Relaxed point defects in GaSc2Cu3O6 (P6322)

Each is one defect in a periodic cell, named by the atoms that it adds and removes. Nearby atoms may have rearranged, and its site needn't be the most stable one. Unless it was free, the lattice is the bulk crystal's, which may come from another functional.

Ga in place of one O atom (Cu24Ga9O47Sc16, charge +2, atomic moments summing to 0.8 μB), loosely relaxed in r2SCAN:
96
Lattice="10.8665 0 0 5.4333 9.4107 0 0 0 11.368" pbc="T T T"
Cu 9.086 0.007 0.041
Cu 3.589 3.073 0.016
Cu 9.078 6.344 0.016
Cu 6.27 7.546 0.002
Cu 11.766 7.821 0.008
Cu 9.141 9.405 0.011
Cu 1.43 0.276 0.929
O 6.289 1.639 1.82
O 3.694 3.114 1.848
O 9.18 3.17 1.83
O 6.299 4.622 1.816
O 14.427 6.336 1.818
O 8.991 6.367 1.84
O 6.417 7.881 1.843
O 11.862 7.862 1.83
O 11.696 4.65 1.85
O 9.02 9.324 1.851
O 14.512 9.31 1.878
Sc 8.15 1.574 2.766
Ga 5.451 3.138 2.838
Sc 13.571 4.714 2.834
Sc 5.416 6.234 2.811
Sc 10.857 6.318 2.836
Ga 13.569 7.825 2.839
Sc 8.121 4.727 2.862
Ga 8.164 7.823 2.905
Sc 10.908 9.406 2.881
Sc 2.812 1.566 2.96
Ga 10.776 3.294 2.969
Sc 16.222 9.322 3.135
O 10.053 1.695 3.807
O 7.177 3.125 3.842
O 12.516 3.069 3.776
O 4.561 4.609 3.84
O 4.615 1.641 3.885
O 9.953 4.725 3.9
O 12.705 6.342 3.855
O 7.25 6.358 3.861
O 15.27 7.73 3.905
O 9.879 7.863 3.881
O 7.293 9.345 3.885
O 12.768 9.352 3.856
Cu 1.748 3.016 5.633
Cu 1.867 0.033 5.72
Cu 7.325 0.007 5.693
Cu 4.517 1.63 5.712
Cu 9.957 1.63 5.655
Cu 7.215 3.095 5.68
Cu 4.6 4.706 5.671
Cu 9.955 4.81 5.715
Cu 7.199 6.307 5.694
Cu 12.638 6.359 5.687
Cu 15.321 7.738 5.728
Cu 9.948 7.803 5.709
O 1.848 0.089 7.544
O 7.294 0.086 7.522
O 4.429 1.581 7.529
O 9.866 1.554 7.48
O 1.867 3.071 7.459
O 7.282 3.075 7.511
O 4.569 4.789 7.496
O 9.974 4.832 7.521
O 7.152 6.286 7.518
O 12.587 6.308 7.511
O 4.563 7.785 7.539
O 9.995 7.785 7.531
Sc 10.853 3.164 8.391
Sc 5.434 0.014 8.524
Ga 2.711 1.585 8.533
Ga 8.149 1.579 8.531
Sc 5.424 3.15 8.522
Sc 8.132 4.72 8.546
Sc 13.576 4.721 8.495
Ga 5.423 6.277 8.516
Ga 10.862 6.302 8.538
Sc 8.146 7.849 8.542
Sc 10.857 0.01 8.55
Sc 13.579 7.86 8.556
O 0.971 1.624 9.528
O 6.423 1.586 9.545
O 9.032 3.07 9.52
O 6.277 4.789 9.548
O 11.721 4.799 9.507
O 3.701 6.266 9.543
O 3.583 0.091 9.564
O 9.022 0.099 9.58
O 3.55 3.076 9.556
O 9.135 6.287 9.566
O 6.28 7.75 9.555
O 11.721 7.785 9.559
Ga 11.666 2.223 11.343
Cu 9.228 3.105 11.347
Cu 6.342 1.59 11.363
Cu 11.653 4.686 11.35
Cu 6.257 4.752 11.365
Cu 3.677 6.317 11.363

Ga in place of one O atom (Cu24Ga9O47Sc16, charge -2, atomic moments summing to 0.8 μB), loosely relaxed in r2SCAN:
96
Lattice="10.8665 0 0 5.4333 9.4107 0 0 0 11.368" pbc="T T T"
Cu 9.76 2.669 0.014
Cu 11.764 4.649 0.044
Cu 6.272 4.83 0.047
Cu 9.098 6.33 0.043
Cu 14.545 6.376 0.028
Cu 2.746 0.476 0.144
Cu 6.414 1.612 0.054
Cu 3.427 3.013 0.075
Cu 11.911 7.784 0.051
Ga 11.997 2.216 0.818
O 9.016 3.197 1.824
O 6.523 7.764 1.779
O 14.346 9.381 1.794
O 6.338 1.703 1.866
O 3.851 3.255 1.901
O 6.351 4.721 1.868
O 11.863 4.901 1.877
O 9.118 6.4 1.868
O 14.535 6.425 1.861
O 11.912 7.876 1.879
O 9.144 9.357 1.854
Sc 0.054 0.089 2.444
Sc 5.496 0.046 2.839
Ga 10.952 3.134 2.849
Sc 8.225 4.745 2.817
Ga 8.226 7.912 2.825
Sc 2.853 1.627 2.881
Sc 8.198 1.643 2.878
Ga 5.518 3.219 2.879
Sc 2.798 4.783 2.873
Sc 5.512 6.355 2.934
Ga 13.637 7.915 2.877
Sc 10.936 6.336 2.963
O 1.799 0.022 3.7
O 10.082 1.589 3.791
O 15.409 8.007 3.772
O 4.668 1.7 3.907
O 1.863 3.213 3.909
O 7.207 3.214 3.911
O 10.093 4.609 3.881
O 4.663 4.716 3.925
O 7.384 6.433 3.892
O 12.828 6.431 3.929
O 9.915 7.921 3.93
O 12.757 9.382 3.916
Cu 7.257 9.396 5.531
Cu 9.91 1.584 5.612
Cu 15.401 7.862 5.594
Cu 7.26 0.012 5.736
Cu 4.569 1.659 5.733
Cu 7.171 3.125 5.733
Cu 1.857 3.167 5.719
Cu 4.62 4.694 5.741
Cu 10.061 4.674 5.72
Cu 7.27 6.359 5.711
Cu 12.666 6.377 5.736
Cu 9.954 7.819 5.749
O 7.356 9.361 7.348
O 9.776 1.631 7.436
O 4.468 7.663 7.412
O 1.826 3.073 7.53
O 7.142 6.251 7.533
O 12.556 6.283 7.548
O 7.205 0.065 7.563
O 4.439 1.562 7.561
O 7.196 3.059 7.559
O 4.556 4.741 7.564
O 9.986 4.745 7.554
O 9.981 7.756 7.58
Sc 16.264 9.391 8.123
Ga 2.694 1.528 8.476
Ga 8.104 1.571 8.531
Sc 13.542 4.682 8.528
Ga 5.401 6.258 8.518
Sc 8.134 4.673 8.557
Ga 10.835 6.25 8.552
Sc 8.115 7.843 8.606
Sc 13.549 7.835 8.578
Sc 10.797 9.394 8.648
Sc 5.387 3.132 8.67
Sc 10.822 3.082 8.723
O 0.941 1.379 9.226
O 9.041 0.065 9.456
O 6.198 7.797 9.459
O 3.493 0.074 9.606
O 6.402 1.541 9.607
O 8.919 3.045 9.584
O 3.517 3.054 9.567
O 6.273 4.808 9.587
O 11.718 4.8 9.561
O 3.687 6.266 9.561
O 9.111 6.254 9.587
O 11.705 7.749 9.599
Cu 11.167 0.603 10.918
Cu 8.884 -0.001 11.313
Cu 6.384 7.718 11.307

Ga in place of one Cu atom (Cu23Ga9O48Sc16, charge +2), loosely relaxed in r2SCAN:
96
Lattice="10.8665 0 0 5.4333 9.4107 0 0 0 11.368" pbc="T T T"
Ga 2.838 0.135 0.007
Cu 6.443 1.658 0.002
Cu 11.799 1.658 0.012
Cu 3.619 3.029 0.021
Cu 6.312 4.707 0.002
Cu 14.412 9.41 0.001
O 8.974 9.36 1.687
O 11.763 1.638 1.828
O 6.309 1.656 1.818
O 3.697 3.099 1.84
O 9.157 3.132 1.82
O 6.295 4.633 1.823
O 11.729 4.628 1.817
O 9.014 6.358 1.807
O 14.463 6.357 1.82
O 11.877 7.836 1.812
O 6.442 7.853 1.799
O 14.464 9.339 1.829
Sc 5.463 0.004 2.795
Ga 5.442 3.131 2.844
Ga 10.864 3.153 2.843
Sc 8.158 4.704 2.84
Sc 13.588 4.722 2.823
Sc 10.872 6.278 2.847
Ga 8.154 7.824 2.845
Ga 13.591 7.843 2.845
Sc 8.157 1.573 2.857
Sc 5.431 6.257 2.867
Sc 16.294 9.407 2.879
Sc 2.726 1.589 2.988
O 7.291 6.35 3.848
O 9.868 7.887 3.813
O 12.711 9.336 3.848
O 4.6 1.612 3.87
O 10.03 1.651 3.852
O 7.164 3.143 3.856
O 12.584 3.16 3.865
O 4.566 4.613 3.852
O 10.007 4.641 3.852
O 12.727 6.349 3.852
O 15.318 7.839 3.861
O 7.308 9.31 3.856
Cu 7.266 0.001 5.683
Cu 4.521 1.562 5.709
Cu 9.943 1.636 5.679
Cu 7.218 3.083 5.685
Cu 12.639 3.103 5.693
Cu 4.588 4.696 5.684
Cu 10.023 4.712 5.679
Cu 7.206 6.325 5.677
Cu 12.657 6.316 5.681
Cu 4.517 7.767 5.688
Cu 9.939 7.851 5.658
Cu 7.347 9.402 5.689
O 1.877 0.092 7.523
O 7.276 0.073 7.518
O 4.438 1.526 7.55
O 9.884 1.569 7.506
O 1.861 3.059 7.519
O 7.293 3.056 7.514
O 4.569 4.765 7.515
O 10 4.795 7.505
O 7.152 6.263 7.507
O 12.598 6.264 7.51
O 4.596 7.755 7.516
O 10.023 7.796 7.5
Sc 8.162 7.814 8.431
Ga 2.72 1.584 8.503
Ga 8.158 1.565 8.524
Sc 5.442 3.132 8.515
Sc 10.86 3.159 8.492
Sc 2.721 4.709 8.533
Sc 8.156 4.693 8.535
Ga 5.434 6.258 8.527
Ga 10.873 6.276 8.52
Sc 13.593 7.835 8.511
Sc 16.289 9.407 8.488
Sc 10.896 9.401 8.567
O 9.027 0.072 9.541
O 9.029 3.054 9.544
O 6.297 4.78 9.549
O 11.727 4.775 9.543
O 3.725 6.274 9.547
O 9.138 6.29 9.529
O 6.332 7.782 9.549
O 11.745 7.753 9.544
O 0.996 1.566 9.564
O 6.439 1.571 9.552
O 3.577 3.037 9.566
O 3.544 0.061 9.687
Cu 9.1 3.075 11.366
Cu 11.702 4.705 11.363
Cu 9.068 6.281 11.352
Cu 14.517 6.353 11.366
Cu 11.894 7.741 11.361
Cu 6.416 7.808 11.357

Ga in place of one Cu atom (Cu23Ga9O48Sc16, charge +1, atomic moments summing to 0.9 μB), loosely relaxed in r2SCAN:
96
Lattice="10.8665 0 0 5.4333 9.4107 0 0 0 11.368" pbc="T T T"
Ga 2.805 0.067 0.006
Cu 6.441 1.668 0.003
Cu 11.805 1.662 0.01
Cu 3.62 3.057 0.017
Cu 6.305 4.704 0.002
Cu 14.415 9.409 0
O 9.019 9.35 1.745
O 6.31 1.657 1.822
O 3.703 3.112 1.84
O 9.152 3.135 1.822
O 6.295 4.635 1.826
O 11.729 4.632 1.82
O 9.019 6.358 1.812
O 14.463 6.357 1.824
O 6.426 7.834 1.827
O 11.878 7.835 1.816
O 14.458 9.341 1.828
O 11.741 1.659 1.85
Sc 5.454 0.003 2.799
Ga 5.442 3.136 2.843
Ga 10.866 3.149 2.847
Sc 8.157 4.706 2.832
Sc 13.588 4.718 2.82
Sc 10.875 6.277 2.849
Ga 8.161 7.835 2.845
Ga 13.59 7.844 2.845
Sc 0.001 0.003 2.856
Sc 2.724 1.585 2.948
Sc 8.156 1.573 2.859
Sc 5.436 6.266 2.872
O 9.88 7.868 3.833
O 4.597 1.625 3.866
O 10.015 1.649 3.86
O 7.165 3.147 3.857
O 12.593 3.162 3.867
O 4.566 4.617 3.856
O 10.007 4.637 3.853
O 7.303 6.348 3.852
O 12.731 6.348 3.854
O 15.311 7.847 3.859
O 7.304 9.318 3.858
O 12.716 9.335 3.852
Cu 7.276 0.001 5.684
Cu 4.524 1.58 5.7
Cu 9.925 1.632 5.682
Cu 7.223 3.09 5.685
Cu 12.656 3.113 5.691
Cu 4.584 4.701 5.686
Cu 10.021 4.71 5.68
Cu 7.218 6.311 5.676
Cu 12.66 6.309 5.682
Cu 4.503 7.777 5.683
Cu 9.952 7.827 5.669
Cu 7.336 9.405 5.687
O 1.871 0.087 7.517
O 7.28 0.074 7.516
O 4.446 1.541 7.535
O 9.873 1.564 7.505
O 1.87 3.063 7.513
O 7.293 3.059 7.513
O 4.57 4.771 7.515
O 9.998 4.794 7.506
O 7.158 6.258 7.502
O 12.599 6.261 7.51
O 4.585 7.759 7.507
O 10.026 7.783 7.503
Sc 8.162 7.823 8.448
Ga 2.724 1.575 8.513
Ga 8.155 1.565 8.524
Sc 5.441 3.133 8.519
Sc 10.867 3.147 8.49
Sc 2.721 4.704 8.539
Sc 8.153 4.696 8.538
Ga 5.435 6.263 8.522
Ga 10.874 6.273 8.523
Sc 13.592 7.838 8.506
Sc 16.295 9.41 8.508
Sc 10.885 9.403 8.568
O 9.022 0.071 9.541
O 0.981 1.582 9.533
O 9.028 3.056 9.54
O 6.297 4.778 9.546
O 11.724 4.774 9.541
O 3.719 6.275 9.543
O 9.14 6.287 9.532
O 6.313 7.763 9.525
O 11.747 7.752 9.543
O 3.583 0.058 9.63
O 6.441 1.572 9.55
O 3.581 3.044 9.559
Cu 9.097 3.08 11.365
Cu 11.707 4.703 11.364
Cu 9.067 6.293 11.356
Cu 14.518 6.351 11.366
Cu 11.89 7.736 11.362
Cu 6.401 7.788 11.356
